Relaxed structures: I41/amd HfSiO4(110) on Pnma Ca2Ge(100)

3 cells of HfSiO4(110) on 2 of Ca2Ge(100), with [1-10] along [010]; the film is strained by +4.0% and +0.6% in the plane and −2.9% along its normal. The learned potential PET-MAD placed the film on the substrate, for up to three pairs of terminations. DFT then relaxed up to 6 Å on each side of the interface, with the rest of the substrate held and the rest of the film rigid, and the same atoms of each slab alone.

The interface (48 Ca, 24 Ge, 24 Hf, 96 O and 24 Si atoms), relaxed in r2SCAN+rVV10:
216
Lattice="-9.6456 0 0 -4.8228 -8.9986 0 0 0 56" pbc="T T F"
Ca -8.441 -1.685 7.412
Ca -3.619 -1.685 7.412
Ca -8.445 -5.35 7.885
Ca -3.622 -5.35 7.885
Ge -10.854 -3.438 8.507
Ge -6.031 -3.438 8.507
Ge -13.263 -8.035 8.979
Ge -8.44 -8.035 8.979
Ca -6.028 -0.519 9.605
Ca -1.205 -0.519 9.605
Ca -10.848 -6.098 10.491
Ca -6.025 -6.098 10.491
Ca -8.438 -2.876 10.858
Ca -3.615 -2.876 10.858
Ca -13.263 -8.309 11.946
Ca -8.441 -8.309 11.946
Ge -6.029 -0.927 12.599
Ge -1.206 -0.927 12.599
Ge -8.44 -5.427 12.652
Ge -3.617 -5.427 12.652
Ca -10.851 -3.813 13.354
Ca -6.028 -3.813 13.354
Ca -10.851 -7.394 14.389
Ca -6.029 -7.394 14.389
Ca -8.44 -1.605 14.67
Ca -3.617 -1.605 14.67
Ca -8.44 -5.186 15.704
Ca -3.617 -5.186 15.704
Ge -10.851 -3.572 16.407
Ge -6.029 -3.572 16.407
Ge -13.263 -8.071 16.46
Ge -8.44 -8.071 16.46
Ca -6.029 -0.687 17.162
Ca -1.206 -0.687 17.162
Ca -10.851 -6.104 18.197
Ca -6.029 -6.104 18.197
Ca -8.44 -2.895 18.478
Ca -3.617 -2.895 18.478
Ca -13.263 -8.312 19.512
Ca -8.44 -8.312 19.512
Ge -6.029 -0.927 20.214
Ge -1.206 -0.927 20.214
Ge -8.44 -5.427 20.268
Ge -3.617 -5.427 20.268
Ca -10.851 -3.813 20.97
Ca -6.028 -3.813 20.97
Ca -10.851 -7.394 22.004
Ca -6.029 -7.394 22.004
Ca -8.44 -1.605 22.285
Ca -3.617 -1.605 22.285
Ca -8.44 -5.186 23.32
Ca -3.617 -5.186 23.32
Ge -8.461 -8.078 24.013
Ge -10.851 -3.572 24.022
Ge -6.029 -3.572 24.022
Ge -13.218 -8.018 24.13
Ca -1.191 -0.68 24.617
Ca -6.022 -0.702 24.803
Ca -10.757 -6.189 25.708
Ca -6.074 -6.027 25.958
Ca -8.375 -2.908 26.191
Ca -3.697 -2.922 26.273
Ca -8.386 -8.444 27.105
Ca -13.273 -8.42 27.197
Ge -1.153 -1.184 27.401
Ge -8.498 -5.525 27.713
Ge -6 -0.922 27.85
Ge -3.687 -5.471 28.608
Ca -10.809 -3.729 28.641
Ca -6.071 -3.647 29.187
Ca -10.779 -7.078 29.347
Ca -6.082 -8.627 29.692
O -7.734 -3.797 30.849
O -4.497 -3.166 30.877
O -2.865 -0.74 30.901
O -9.112 -0.266 30.891
O -9.372 -6.237 31.013
O -12.218 -6.983 31.099
Hf -3.593 -5.061 31.608
Si -8.483 -5.036 31.644
Si -3.645 -2.005 31.612
Si -13.181 -8.078 31.744
Hf -8.497 -8.016 31.909
Hf -8.404 -2.045 31.866
O -4.583 -6.997 32.443
O -2.635 -3.082 32.405
O -7.496 -6.079 32.497
O -9.374 -3.943 32.539
O -4.548 -0.968 32.568
O -7.538 -0.173 32.666
O -6.89 -8.425 33.145
O -11.745 -5.408 33.138
O -5.135 -4.651 33.085
O -9.981 -1.621 33.135
O -10.018 -7.654 33.215
O -6.883 -2.474 33.157
Si -10.898 -6.513 33.99
Hf -6.001 -6.523 33.953
Si -5.983 -3.573 33.962
Hf -10.887 -3.538 33.953
Hf -6.012 -0.561 34.029
Si -1.204 -0.532 33.985
O -5.131 -8.464 34.815
O -11.767 -7.593 34.84
O -9.985 -5.455 34.823
O -6.877 -4.63 34.816
O -5.124 -2.489 34.819
O -2.101 -1.611 34.802
O -7.571 -6.959 35.382
O -4.485 -6.119 35.387
O -2.75 -3.949 35.395
O -9.305 -3.119 35.382
O -7.55 -0.959 35.418
O -4.488 -0.136 35.418
Hf -13.259 -8.043 36.239
Si -8.435 -8.041 36.243
Hf -8.436 -5.043 36.239
Si -3.613 -5.042 36.243
Si -8.435 -2.042 36.243
Hf -3.613 -2.044 36.239
O -9.328 -6.974 37.086
O -12.364 -6.11 37.083
O -4.505 -3.975 37.086
O -7.542 -3.111 37.083
O -9.328 -0.975 37.086
O -2.719 -0.111 37.083
O -11.741 -8.473 37.649
O -6.918 -5.474 37.649
O -2.095 -2.474 37.649
O -5.131 -7.61 37.651
O -9.954 -4.61 37.651
O -5.131 -1.611 37.651
Hf -10.847 -6.54 38.494
Si -6.026 -6.541 38.491
Si -10.848 -3.542 38.491
Hf -6.024 -3.54 38.494
Si -6.026 -0.542 38.491
Hf -1.201 -0.541 38.494
O -9.976 -8.468 39.343
O -6.899 -7.615 39.341
O -5.153 -5.468 39.343
O -11.721 -4.616 39.341
O -9.975 -2.469 39.343
O -6.899 -1.616 39.341
O -12.386 -6.969 39.891
O -9.309 -6.115 39.894
O -7.564 -3.969 39.891
O -4.486 -3.116 39.894
O -2.741 -0.97 39.891
O -9.309 -0.116 39.894
Si -13.258 -8.041 40.744
Hf -8.436 -8.043 40.74
Si -8.435 -5.042 40.744
Hf -3.613 -5.043 40.74
Hf -8.436 -2.044 40.74
Si -3.613 -2.042 40.744
O -4.505 -6.974 41.587
O -7.542 -6.11 41.584
O -9.328 -3.975 41.587
O -2.719 -3.111 41.584
O -4.505 -0.975 41.587
O -7.542 -0.111 41.584
O -6.918 -8.473 42.15
O -11.741 -5.474 42.15
O -6.918 -2.474 42.15
O -9.954 -7.61 42.152
O -5.131 -4.61 42.152
O -9.954 -1.611 42.152
Si -10.848 -6.541 42.992
Hf -6.024 -6.54 42.995
Hf -10.847 -3.54 42.995
Si -6.026 -3.542 42.992
Hf -6.024 -0.541 42.995
Si -1.203 -0.542 42.992
O -5.166 -8.455 43.846
O -11.709 -7.627 43.846
O -9.988 -5.455 43.846
O -6.886 -4.628 43.846
O -5.166 -2.456 43.846
O -2.063 -1.628 43.846
O -7.571 -6.962 44.393
O -4.477 -6.12 44.394
O -2.749 -3.962 44.393
O -9.3 -3.12 44.394
O -7.571 -0.963 44.393
O -4.477 -0.121 44.394
Si -8.436 -8.04 45.236
Si -3.613 -5.041 45.236
Si -8.436 -2.041 45.236
Hf -13.26 -8.042 45.267
Hf -8.437 -5.042 45.267
Hf -3.614 -2.043 45.267
O -9.334 -6.961 46.076
O -12.362 -6.12 46.078
O -4.511 -3.961 46.076
O -7.539 -3.121 46.078
O -9.334 -0.962 46.076
O -2.717 -0.121 46.078
O -11.85 -8.563 46.722
O -5.029 -7.52 46.718
O -7.027 -5.564 46.722
O -9.852 -4.52 46.718
O -2.204 -2.564 46.722
O -5.029 -1.521 46.718
Hf -10.848 -6.542 47.394
Hf -6.025 -3.542 47.394
Hf -1.202 -0.543 47.394
Si -6.025 -6.541 47.663
Si -10.848 -3.542 47.663
Si -6.025 -0.542 47.663
O -10.261 -8.217 48.444
O -6.607 -7.866 48.447
O -5.438 -5.217 48.444
O -11.43 -4.866 48.447
O -10.261 -2.218 48.444
O -6.607 -1.867 48.447

The strained slab of I41/amd HfSiO4(110) alone (24 Hf, 96 O and 24 Si atoms), relaxed in r2SCAN+rVV10:
144
Lattice="-9.6456 0 0 -4.8228 -8.9986 0 0 0 30.72" pbc="T T F"
O -12.605 -6.751 6.549
O -8.988 -6.392 6.548
O -7.784 -3.752 6.55
O -4.165 -3.392 6.548
O -2.96 -0.752 6.549
O -8.988 -0.392 6.548
Si -13.208 -8.071 7.322
Si -8.386 -5.072 7.322
Si -3.563 -2.072 7.322
Hf -8.386 -8.071 7.579
Hf -3.563 -5.072 7.579
Hf -8.386 -2.072 7.579
O -4.562 -7.088 8.259
O -7.387 -6.056 8.259
O -9.385 -4.088 8.258
O -2.565 -3.056 8.258
O -4.562 -1.089 8.258
O -7.388 -0.056 8.258
O -6.87 -8.488 8.906
O -9.902 -7.655 8.905
O -11.693 -5.488 8.906
O -5.079 -4.655 8.906
O -6.87 -2.489 8.906
O -9.902 -1.656 8.906
Si -10.798 -6.572 9.744
Hf -5.974 -6.572 9.719
Hf -10.797 -3.572 9.719
Si -5.975 -3.572 9.744
Hf -5.974 -0.572 9.719
Si -1.152 -0.573 9.744
O -5.104 -8.495 10.584
O -11.669 -7.648 10.583
O -9.927 -5.495 10.584
O -6.846 -4.649 10.583
O -5.104 -2.496 10.584
O -2.023 -1.649 10.583
O -7.523 -6.985 11.131
O -4.427 -6.157 11.132
O -2.7 -3.986 11.131
O -9.25 -3.157 11.132
O -7.523 -0.986 11.131
O -4.427 -0.158 11.132
Hf -13.209 -8.072 11.983
Si -8.386 -8.071 11.986
Hf -8.386 -5.073 11.983
Si -3.563 -5.071 11.986
Si -8.386 -2.072 11.986
Hf -3.563 -2.073 11.983
O -9.278 -7.004 12.83
O -12.315 -6.14 12.826
O -4.455 -4.004 12.83
O -7.492 -3.14 12.826
O -9.278 -1.005 12.83
O -2.669 -0.141 12.826
O -11.691 -8.503 13.392
O -5.081 -7.639 13.395
O -6.868 -5.504 13.392
O -9.904 -4.64 13.395
O -2.045 -2.504 13.392
O -5.081 -1.64 13.395
Hf -10.797 -6.569 14.238
Si -5.976 -6.571 14.234
Si -10.798 -3.571 14.234
Hf -5.974 -3.57 14.238
Si -5.976 -0.572 14.234
Hf -1.151 -0.57 14.238
O -9.925 -8.498 15.086
O -6.848 -7.645 15.085
O -5.103 -5.498 15.086
O -11.671 -4.645 15.085
O -9.925 -2.499 15.086
O -6.848 -1.646 15.085
O -12.336 -6.998 15.634
O -9.259 -6.145 15.637
O -7.514 -3.999 15.634
O -4.436 -3.145 15.637
O -2.691 -0.999 15.634
O -9.259 -0.146 15.637
Si -13.208 -8.071 16.487
Hf -8.386 -8.072 16.484
Si -8.386 -5.071 16.487
Hf -3.563 -5.073 16.484
Hf -8.386 -2.073 16.484
Si -3.563 -2.072 16.487
O -4.455 -7.004 17.33
O -7.492 -6.14 17.327
O -9.278 -4.004 17.33
O -2.669 -3.14 17.327
O -4.455 -1.005 17.33
O -7.492 -0.141 17.327
O -6.868 -8.503 17.893
O -9.904 -7.639 17.895
O -11.691 -5.504 17.893
O -5.081 -4.64 17.895
O -6.868 -2.504 17.893
O -9.904 -1.64 17.895
Si -10.798 -6.571 18.735
Hf -5.974 -6.569 18.738
Hf -10.797 -3.57 18.738
Si -5.976 -3.571 18.735
Hf -5.974 -0.57 18.738
Si -1.153 -0.572 18.735
O -5.116 -8.484 19.59
O -11.659 -7.657 19.589
O -9.938 -5.485 19.59
O -6.836 -4.657 19.589
O -5.116 -2.485 19.59
O -2.013 -1.658 19.589
O -7.521 -6.991 20.137
O -4.427 -6.15 20.137
O -2.699 -3.992 20.137
O -9.25 -3.15 20.137
O -7.521 -0.992 20.137
O -4.427 -0.151 20.137
Hf -13.21 -8.072 21.01
Si -8.386 -8.07 20.979
Hf -8.387 -5.072 21.01
Si -3.563 -5.071 20.979
Si -8.386 -2.071 20.979
Hf -3.564 -2.072 21.01
O -9.284 -6.99 21.819
O -12.312 -6.15 21.821
O -4.461 -3.991 21.819
O -7.489 -3.151 21.821
O -9.284 -0.991 21.819
O -2.667 -0.151 21.821
O -11.8 -8.593 22.466
O -4.979 -7.549 22.461
O -6.977 -5.593 22.466
O -9.802 -4.55 22.461
O -2.154 -2.594 22.466
O -4.979 -1.55 22.461
Hf -10.798 -6.571 23.138
Hf -5.975 -3.572 23.138
Hf -1.152 -0.572 23.138
Si -5.975 -6.571 23.407
Si -10.798 -3.571 23.407
Si -5.975 -0.572 23.407
O -10.211 -8.247 24.187
O -6.557 -7.895 24.19
O -5.388 -5.247 24.187
O -11.38 -4.896 24.19
O -10.211 -2.248 24.187
O -6.557 -1.896 24.19
